Relaxed structures from a DFT study of Si substituting for Cu at the metastable form of the coincidence interface of Al-terminated θ-CuAl2(001) with Ta-terminated WC-type TaN(0001)

They can include metastable forms and reference structures, such as a clean host or a free molecule. Learned potentials proposed many of the starting structures, and made any amorphous part.

A slab (Al62Cu30N45SiTa60), relaxed in r2SCAN with the first 48 atoms held:
198
Lattice="6.0007 6.0007 0 -12.0015 6.0007 0 0 0 35.87" pbc="T T F"
N 1.967 2.003 13.746
N -9.244 5.205 13.701
N -1.64 5.608 13.749
N 5.959 5.995 13.748
N -4.458 6.418 13.737
N -7.236 7.208 13.728
N -5.248 9.198 13.729
N -0.849 2.811 13.8
N -3.647 3.6 13.75
N 3.955 4.006 13.758
N -6.449 4.395 13.77
N 1.171 4.793 13.791
N 3.167 6.791 13.792
N 0.359 7.603 13.777
N -2.434 8.411 13.771
Ta -2.058 4.021 15.233
Ta -4.83 4.807 15.187
Ta -7.667 5.622 15.172
Ta -0.032 5.969 15.22
Ta -10.415 6.375 15.155
Ta -2.847 6.792 15.186
Ta 1.994 7.993 15.224
Ta -8.406 8.381 15.191
Ta -3.663 9.628 15.174
Ta -6.42 10.367 15.196
Ta -1.217 1.165 15.271
Ta 0.796 3.179 15.269
Ta 2.786 5.175 15.32
Ta -5.641 7.603 15.251
Ta -0.816 8.777 15.311
Cu -6.507 4.689 17.241
Cu -2.725 8.471 17.238
Cu -9.609 7.434 17.337
Cu -5.468 11.582 17.341
Cu -2.266 2.542 17.418
Cu -0.575 4.23 17.422
Al -4.4 3.554 17.631
Al -8.997 4.958 17.6
Al -4.42 6.395 17.588
Al -1.588 6.365 17.612
Al 1.157 6.792 17.597
Al -7.696 9.639 17.56
Al -7.13 7.01 17.697
Al -5.054 9.099 17.7
Al 0.059 1.906 17.804
Al 1.781 4.058 17.799
Al 3.898 6.176 17.794
Al -0.806 8.773 18.719
Ta -1.244 1.205 6.514
Ta 0.756 3.206 6.514
Ta -2.042 4.003 6.514
Ta -4.841 4.802 6.507
Ta 2.757 5.206 6.515
Ta -7.642 5.603 6.5
Ta -0.041 6.003 6.515
Ta -10.445 6.406 6.503
Ta -2.84 6.802 6.507
Ta -5.642 7.604 6.5
Ta 1.959 8.003 6.515
Ta -8.445 8.406 6.504
Ta -0.84 8.802 6.508
Ta -3.642 9.604 6.5
Ta -6.445 10.406 6.504
N 1.955 2.007 7.98
N -0.843 2.805 7.99
N -3.642 3.603 7.987
N 3.955 4.007 7.981
N -6.442 4.402 7.979
N 1.157 4.805 7.991
N -9.245 5.205 7.973
N -1.641 5.603 7.987
N 5.955 6.007 7.98
N -4.442 6.403 7.978
N 3.157 6.805 7.991
N -7.245 7.206 7.974
N 0.359 7.604 7.989
N -2.441 8.404 7.979
N -5.245 9.206 7.974
Ta -1.239 1.199 9.416
Ta 0.762 3.2 9.416
Ta -2.037 3.998 9.415
Ta -4.837 4.797 9.406
Ta 2.762 5.2 9.418
Ta -7.637 5.598 9.396
Ta -0.036 5.998 9.416
Ta -10.44 6.4 9.399
Ta -2.836 6.798 9.406
Ta -5.637 7.599 9.397
Ta 1.964 7.998 9.416
Ta -8.439 8.401 9.402
Ta -0.836 8.798 9.41
Ta -3.637 9.599 9.396
Ta -6.439 10.401 9.402
N -9.241 5.202 10.847
N 1.957 2.007 10.859
N -0.841 2.802 10.879
N -3.64 3.599 10.87
N 3.957 4.006 10.863
N -6.441 4.398 10.861
N 1.161 4.802 10.88
N -1.638 5.602 10.87
N 5.955 6.005 10.86
N -4.441 6.402 10.858
N 3.16 6.801 10.881
N -7.241 7.203 10.851
N 0.36 7.602 10.876
N -2.436 8.402 10.862
N -5.242 9.202 10.851
Ta -1.239 1.201 12.338
Ta 0.761 3.2 12.337
Ta -2.038 3.999 12.325
Ta -4.84 4.798 12.311
Ta 2.763 5.2 12.34
Ta -7.637 5.597 12.295
Ta -0.035 6 12.33
Ta -10.441 6.402 12.294
Ta -2.837 6.801 12.311
Ta -5.639 7.6 12.303
Ta 1.962 7.997 12.33
Ta -8.439 8.402 12.305
Ta -0.837 8.799 12.333
Ta -3.636 9.598 12.295
Ta -6.441 10.401 12.306
Cu -3.446 1.91 19.35
Cu -8.818 8.345 19.319
Cu -6.391 10.787 19.317
Cu -5.912 5.178 19.434
Cu 0.04 5.393 19.356
Cu -3.221 7.876 19.437
Al -1.91 3.862 19.828
Al -10.275 6.228 19.874
Al -1.157 1.071 20.383
Al 0.869 3.111 20.39
Al -8.315 4.287 20.589
Al -7.074 7.102 20.635
Al -5.153 9.052 20.623
Al 3.744 4.214 20.729
Al -3.865 5.816 20.736
Al -5.182 3.081 20.76
Al 1.89 6.059 20.755
Al -1.126 7.128 20.755
Cu -9.19 8.015 21.634
Cu -3.102 2.167 21.712
Cu -0.206 5.066 21.724
Cu -6.078 11.135 21.662
Cu -6.145 5.104 21.803
Cu -3.159 8.114 21.793
Al 0.801 1.145 22.841
Al -1.082 3.055 22.905
Al 1.85 4.113 22.91
Al 3.842 6.083 22.904
Al -7.091 9.039 22.907
Al -8.188 6.025 22.981
Al -5.185 7.12 22.977
Al 0.775 7.159 23.016
Al -1.141 9.101 23.011
Al -4.095 10.159 22.978
Al -4.114 4.177 23.071
Al -2.212 6.064 23.062
Cu -9.162 8.086 24.023
Cu -3.133 2.1 24.104
Cu -6.153 11.116 24.083
Cu -0.165 5.094 24.169
Cu -3.192 8.11 24.189
Cu -6.164 5.106 24.25
Al 3.792 4.132 25.218
Al -1.069 1.167 25.287
Al 0.808 3.049 25.268
Al 1.895 6.017 25.322
Al -10.117 6.061 25.254
Al -7.131 7.165 25.327
Al -5.241 9.086 25.331
Al -5.237 3.04 25.378
Al -8.211 4.14 25.41
Al -2.187 4.148 25.359
Al -4.131 6.039 25.419
Al -1.135 7.129 25.394
Cu -3.131 2.073 26.469
Cu -9.166 8.096 26.478
Cu -6.187 11.149 26.537
Cu -3.205 8.09 26.606
Cu -0.162 5.069 26.68
Cu -6.158 5.133 26.77
Al 0.835 1.161 27.54
Al 1.917 4.085 27.548
Al -8.366 6.011 27.526
Al -2.225 5.965 27.634
Al 3.775 5.988 27.62
Al -5.475 7.446 27.638
Al -7.321 9.262 27.636
Al -1.07 2.974 27.707
Al 0.867 7.083 27.712
Al -1.034 8.967 27.669
Al -4.264 10.179 27.742
Al -4.179 3.886 27.788
Si -3.052 1.936 28.979
Al -3.139 8.192 29.162
Al -4.26 5.86 29.413

A slab (Al62Cu31N45Ta60), relaxed in r2SCAN with the first 48 atoms held:
198
Lattice="6.0007 6.0007 0 -12.0015 6.0007 0 0 0 35.87" pbc="T T F"
N 1.967 2.003 13.746
N -9.244 5.205 13.701
N -1.64 5.608 13.749
N 5.959 5.995 13.748
N -4.458 6.418 13.737
N -7.236 7.208 13.728
N -5.248 9.198 13.729
N -0.849 2.811 13.8
N -3.647 3.6 13.75
N 3.955 4.006 13.758
N -6.449 4.395 13.77
N 1.171 4.793 13.791
N 3.167 6.791 13.792
N 0.359 7.603 13.777
N -2.434 8.411 13.771
Ta -2.058 4.021 15.233
Ta -4.83 4.807 15.187
Ta -7.667 5.622 15.172
Ta -0.032 5.969 15.22
Ta -10.415 6.375 15.155
Ta -2.847 6.792 15.186
Ta 1.994 7.993 15.224
Ta -8.406 8.381 15.191
Ta -3.663 9.628 15.174
Ta -6.42 10.367 15.196
Ta -1.217 1.165 15.271
Ta 0.796 3.179 15.269
Ta 2.786 5.175 15.32
Ta -5.641 7.603 15.251
Ta -0.816 8.777 15.311
Cu -6.507 4.689 17.241
Cu -2.725 8.471 17.238
Cu -9.609 7.434 17.337
Cu -5.468 11.582 17.341
Cu -2.266 2.542 17.418
Cu -0.575 4.23 17.422
Al -4.4 3.554 17.631
Al -8.997 4.958 17.6
Al -4.42 6.395 17.588
Al -1.588 6.365 17.612
Al 1.157 6.792 17.597
Al -7.696 9.639 17.56
Al -7.13 7.01 17.697
Al -5.054 9.099 17.7
Al 0.059 1.906 17.804
Al 1.781 4.058 17.799
Al 3.898 6.176 17.794
Al -0.806 8.773 18.719
Ta -1.244 1.205 6.514
Ta 0.756 3.206 6.514
Ta -2.042 4.003 6.514
Ta -4.841 4.802 6.507
Ta 2.757 5.206 6.515
Ta -7.642 5.603 6.5
Ta -0.041 6.003 6.515
Ta -10.445 6.406 6.503
Ta -2.84 6.802 6.507
Ta -5.642 7.604 6.5
Ta 1.959 8.003 6.515
Ta -8.445 8.406 6.504
Ta -0.84 8.802 6.508
Ta -3.642 9.604 6.5
Ta -6.445 10.406 6.504
N 1.955 2.007 7.98
N -0.843 2.805 7.99
N -3.642 3.603 7.987
N 3.955 4.007 7.981
N -6.442 4.402 7.979
N 1.157 4.805 7.99
N -9.245 5.205 7.973
N -1.641 5.603 7.987
N 5.955 6.007 7.98
N -4.442 6.403 7.978
N 3.157 6.805 7.991
N -7.245 7.206 7.974
N 0.359 7.604 7.988
N -2.441 8.404 7.979
N -5.245 9.206 7.974
Ta -1.239 1.2 9.416
Ta 0.762 3.2 9.416
Ta -2.037 3.998 9.415
Ta -4.837 4.797 9.406
Ta 2.762 5.2 9.417
Ta -7.637 5.598 9.396
Ta -0.036 5.998 9.416
Ta -10.44 6.4 9.399
Ta -2.836 6.798 9.406
Ta -5.637 7.599 9.397
Ta 1.964 7.998 9.416
Ta -8.439 8.401 9.401
Ta -0.836 8.798 9.41
Ta -3.637 9.599 9.396
Ta -6.439 10.401 9.402
N -9.241 5.202 10.847
N 1.957 2.007 10.859
N -0.841 2.802 10.879
N -3.64 3.599 10.87
N 3.957 4.005 10.863
N -6.441 4.398 10.861
N 1.161 4.802 10.88
N -1.638 5.602 10.87
N 5.955 6.005 10.86
N -4.441 6.402 10.858
N 3.16 6.801 10.881
N -7.241 7.203 10.851
N 0.36 7.602 10.876
N -2.436 8.402 10.862
N -5.242 9.202 10.852
Ta -1.239 1.201 12.338
Ta 0.761 3.2 12.337
Ta -2.038 3.999 12.325
Ta -4.84 4.798 12.311
Ta 2.763 5.2 12.34
Ta -7.637 5.597 12.295
Ta -0.035 6 12.329
Ta -10.441 6.402 12.293
Ta -2.837 6.801 12.311
Ta -5.639 7.6 12.303
Ta 1.962 7.997 12.33
Ta -8.439 8.402 12.305
Ta -0.837 8.799 12.333
Ta -3.636 9.598 12.295
Ta -6.441 10.401 12.306
Cu -3.441 1.904 19.342
Cu 0.063 5.391 19.348
Cu -8.82 8.341 19.329
Cu -6.385 10.778 19.328
Cu -5.922 5.171 19.437
Cu -3.215 7.869 19.433
Al -1.897 3.86 19.815
Al -10.269 6.226 19.88
Al -1.142 1.046 20.376
Al 0.904 3.098 20.388
Al -8.326 4.264 20.585
Al -7.087 7.099 20.646
Al -5.163 9.028 20.628
Al -3.867 5.806 20.715
Al 1.933 6.039 20.736
Al -1.119 7.11 20.744
Al -5.172 3.066 20.752
Al 3.777 4.176 20.768
Cu -3.065 2.161 21.687
Cu -0.168 5.041 21.699
Cu -9.18 8.003 21.675
Cu -6.062 11.119 21.691
Cu -6.163 5.091 21.798
Cu -3.163 8.087 21.784
Al 0.849 1.093 22.905
Al -1.025 3.015 22.881
Al 1.901 4.08 22.926
Al 3.874 6.07 22.93
Al -4.103 4.173 23.04
Al -8.21 6.031 22.995
Al -2.181 6.03 23.026
Al -5.197 7.11 22.976
Al 0.819 7.157 22.986
Al -7.093 9.026 22.97
Al -1.138 9.066 22.983
Al -4.094 10.132 23.004
Cu -3.097 2.114 24.075
Cu -0.095 5.075 24.11
Cu -9.151 8.071 24.129
Cu -6.191 5.079 24.213
Cu -3.161 8.057 24.169
Cu -6.138 11.082 24.151
Al -1.066 1.15 25.311
Al -5.199 3.043 25.338
Al 0.837 3.05 25.332
Al -2.121 4.139 25.272
Al 3.839 4.112 25.308
Al -10.141 6.054 25.33
Al 1.991 6.064 25.29
Al -1.044 7.145 25.318
Al -5.21 9.015 25.348
Al -4.149 5.976 25.359
Al -7.135 7.118 25.376
Al -2.278 10.09 25.391
Cu -3.092 2.177 26.472
Cu -0.021 5.125 26.565
Cu -3.176 7.983 26.579
Cu -9.149 8.098 26.645
Cu -6.304 5.056 26.67
Cu -6.167 11.099 26.67
Al -2.19 5.845 27.388
Al 0.701 1.265 27.547
Al 2.093 4.282 27.523
Al -8.471 5.895 27.552
Al -7.009 8.937 27.558
Al -4.375 4.11 27.7
Al 0.951 7.169 27.655
Al -1.146 8.918 27.717
Al -1.081 3.226 27.805
Al 3.881 6.282 27.767
Al -5.208 6.989 27.784
Al -4.213 9.9 27.807
Cu -3.13 2.432 28.912
Al -3.005 7.558 29.243
Al -2.79 4.801 29.696
